Relaxed surfaces of Pb4H2CO4Cl6 (P21/m)

Miller indices refer to the conventional cell with roughly a = 4.2 Å, b = 9.2 Å, c = 16.7 Å, beta = 91.8°. A slab's termination, or an adsorbate's site, needn't be the most stable one. Unless it was free, the lattice is the bulk crystal's, which may come from another functional.

A (012) slab (6 C, 36 Cl, 12 H, 24 O and 24 Pb atoms), relaxed in r2SCAN+rVV10 with the first 46 atoms held:
102
Lattice="4.176 0 0 0.4864 24.6504 0 0 0 33.2732" pbc="T T F"
H 2.806 1.301 12.785
O 2.843 2.275 12.843
O 0.738 9.678 13.146
H 0.884 6.965 13.338
Cl 3.114 14.173 13.318
Pb 2.782 11.137 13.431
Pb 1.394 22.914 13.714
H 2.806 2.435 13.806
Cl 1.062 19.878 13.826
O 3.438 24.373 13.999
O 0.847 7.125 14.301
H 0.884 8.1 14.36
Cl 0.828 3.943 14.819
Cl 1.047 16.412 14.933
C 3.437 0.299 15.039
Pb 3.125 18.569 15.281
O 2.951 1.394 15.503
Cl 0.757 12.211 15.499
Pb 2.91 5.997 15.556
O 0.826 24.467 15.575
Cl 2.862 9.266 15.753
Cl 3.129 21.719 15.883
Pb 2.782 14.38 16.349
Pb 0.907 1.831 16.924
Cl 1.047 19.142 17.39
Cl 0.828 6.945 17.52
Pb 0.78 10.214 17.717
O 3.35 16.393 17.699
Cl 2.932 4 17.775
O 0.738 14.817 17.77
Pb 1.051 22.292 17.992
C 4.428 15.911 18.234
Cl 3.129 24.449 18.34
Cl 2.862 12.267 18.454
H 2.806 8.111 18.914
O 2.843 9.085 18.972
O 0.738 16.488 19.274
Cl 3.114 20.983 19.447
H 0.884 13.775 19.467
Pb 2.782 17.947 19.559
Pb 0.907 5.073 19.843
H 2.806 9.245 19.935
Cl 0.576 2.038 19.955
O 2.951 6.533 20.128
O 0.847 13.936 20.43
H 0.884 14.91 20.488
H 0.857 0.547 7.13
Cl 1.022 12.9 7.593
Pb 1.482 15.89 7.847
O 3.422 17.382 7.83
O 0.874 0.461 8.089
H 1.014 1.362 8.429
Cl 1.013 9.493 8.724
Cl 1.348 21.913 8.73
C 3.918 18.017 8.825
Pb 3.346 11.552 9.235
O 3.454 19.111 9.285
Cl 0.752 5.49 9.402
O 0.842 17.545 9.373
Pb 3.436 23.824 9.594
Cl 2.847 2.402 9.651
Cl 3.116 14.887 9.776
Pb 2.859 7.431 10.204
Pb 1.392 19.7 10.607
Cl 1.031 12.356 11.264
Cl 0.844 0.078 11.415
Pb 0.795 3.485 11.452
O 3.367 9.612 11.547
O 0.727 8.006 11.646
Cl 3.431 21.799 11.648
Pb 1.053 15.562 12.025
C 0.254 9.107 12.095
Cl 3.126 17.656 12.212
Cl 2.857 5.508 12.346
Cl 0.832 10.703 20.927
Cl 1.05 23.205 21.061
Pb 2.637 0.649 21.248
C 3.436 7.104 21.178
O 2.962 8.205 21.628
Cl 0.745 19.062 21.625
O 0.323 6.598 21.727
Pb 2.895 12.726 21.821
Cl 2.845 16.133 21.858
Cl 2.658 3.855 22.009
Pb 2.784 21.161 22.666
Pb 0.831 8.78 23.069
Cl 0.574 1.324 23.497
Cl 0.842 13.808 23.622
Pb 0.74 17.037 23.679
Cl 2.937 10.72 23.871
O 3.334 23.316 23.901
Pb 0.344 4.658 24.038
O 0.722 21.75 23.989
C 4.434 22.844 24.448
Cl 2.677 6.718 24.549
Cl 2.828 18.948 24.544
H 2.676 14.849 24.844
O 2.815 15.75 25.184
Pb 2.208 0.321 25.427
O 0.753 23.479 25.443
Cl 2.667 3.311 25.68
H 2.832 15.664 26.143
